Relaxed crystal structures

BaPdSi (P-6m2), relaxed in r2SCAN+rVV10:
{"group": "P-6m2", "cell": {"a": 4.202, "c": 5.023}, "sites": [["Ba", "1a", 0, 0, 0], ["Pd", "1d", "1/3", "2/3", 0.5], ["Si", "1f", "2/3", "1/3", 0.5]]}

Ba2PdSi3 (Pmm2), relaxed in r2SCAN+rVV10:
{"group": "Pmm2", "cell": {"a": 4.033, "b": 5.052, "c": 7.487}, "sites": [["Ba", "1a", 0, 0, 0], ["Ba", "1c", 0.5, 0, 0.4976], ["Pd", "1b", 0, 0.5, 0.34], ["Si", "1b", 0, 0.5, 0.6689], ["Si", "1d", 0.5, 0.5, 0.8468], ["Si", "1d", 0.5, 0.5, 0.1662]]}

Ba2PdGe2Si (Pmm2), relaxed in r2SCAN+rVV10:
{"group": "Pmm2", "cell": {"a": 4.151, "b": 4.977, "c": 7.656}, "sites": [["Ba", "1a", 0, 0, 0], ["Ba", "1c", 0.5, 0, 0.494], ["Pd", "1b", 0, 0.5, 0.3381], ["Ge", "1b", 0, 0.5, 0.6674], ["Si", "1d", 0.5, 0.5, 0.845], ["Ge", "1d", 0.5, 0.5, 0.1637]]}

Ba2PtGe2Si (Pmm2), relaxed in r2SCAN+rVV10:
{"group": "Pmm2", "cell": {"a": 4.198, "b": 4.981, "c": 7.558}, "sites": [["Ba", "1a", 0, 0, 0], ["Ba", "1c", 0.5, 0, 0.492], ["Pt", "1b", 0, 0.5, 0.3321], ["Ge", "1b", 0, 0.5, 0.6611], ["Si", "1d", 0.5, 0.5, 0.8396], ["Ge", "1d", 0.5, 0.5, 0.1653]]}

Ba2PdGeSi2 (Pmm2), relaxed in r2SCAN+rVV10:
{"group": "Pmm2", "cell": {"a": 4.101, "b": 5.03, "c": 7.541}, "sites": [["Ba", "1a", 0, 0, 0], ["Ba", "1c", 0.5, 0, 0.4955], ["Pd", "1b", 0, 0.5, 0.3361], ["Si", "1b", 0, 0.5, 0.6604], ["Ge", "1d", 0.5, 0.5, 0.8446], ["Si", "1d", 0.5, 0.5, 0.1707]]}

Ba2PdGeSi2 (Pmm2), relaxed in optB88-vdW:
{"group": "Pmm2", "cell": {"a": 4.161, "b": 5.011, "c": 7.604}, "sites": [["Ba", "1a", 0, 0, 0], ["Ba", "1c", 0.5, 0, 0.4952], ["Pd", "1b", 0, 0.5, 0.334], ["Si", "1b", 0, 0.5, 0.6587], ["Ge", "1d", 0.5, 0.5, 0.8438], ["Si", "1d", 0.5, 0.5, 0.171]]}

Ba2PdGaSi2 (Pmm2), relaxed in optB88-vdW:
{"group": "Pmm2", "cell": {"a": 4.215, "b": 5.004, "c": 7.571}, "sites": [["Ba", "1a", 0, 0, 0], ["Ba", "1c", 0.5, 0, 0.4861], ["Pd", "1b", 0, 0.5, 0.3235], ["Si", "1b", 0, 0.5, 0.6537], ["Ga", "1d", 0.5, 0.5, 0.8289], ["Si", "1d", 0.5, 0.5, 0.1585]]}

Ba2PdGaSiP (Pmm2), relaxed in r2SCAN+rVV10:
{"group": "Pmm2", "cell": {"a": 4.238, "b": 4.801, "c": 7.424}, "sites": [["Ba", "1a", 0, 0, 0], ["Ba", "1c", 0.5, 0, 0.4646], ["Pd", "1b", 0, 0.5, 0.3173], ["Si", "1b", 0, 0.5, 0.6456], ["Ga", "1d", 0.5, 0.5, 0.8178], ["P", "1d", 0.5, 0.5, 0.1416]]}

Ba2PdGeSi2 (Fmmm), relaxed in r2SCAN+rVV10:
{"group": "Fmmm", "cell": {"a": 8.502, "b": 9.891, "c": 14.758}, "sites": [["Ba", "8f", 0.25, 0.25, 0.25], ["Ba", "8h", 0, 0.2487, 0], ["Pd", "8i", 0, 0, 0.1628], ["Ge", "8i", 0, 0, 0.3355], ["Si", "16n", 0.2516, 0, 0.4195]]}

Ba2PdGeSi2 (P21), relaxed in r2SCAN+rVV10:
{"group": "P2_1", "cell": {"a": 6.712, "b": 6.753, "c": 6.768, "beta": 91.96}, "sites": [["Ba", "2a", 0.1262, 0.12, 0.8756], ["Ba", "2a", 0.3759, 0.8729, 0.3713], ["Pd", "2a", 0.8524, 0.8395, 0.6047], ["Ge", "2a", 0.6738, 0.1591, 0.0804], ["Si", "2a", 0.4139, 0.4099, 0.1774], ["Si", "2a", 0.086, 0.575, 0.6467]]}
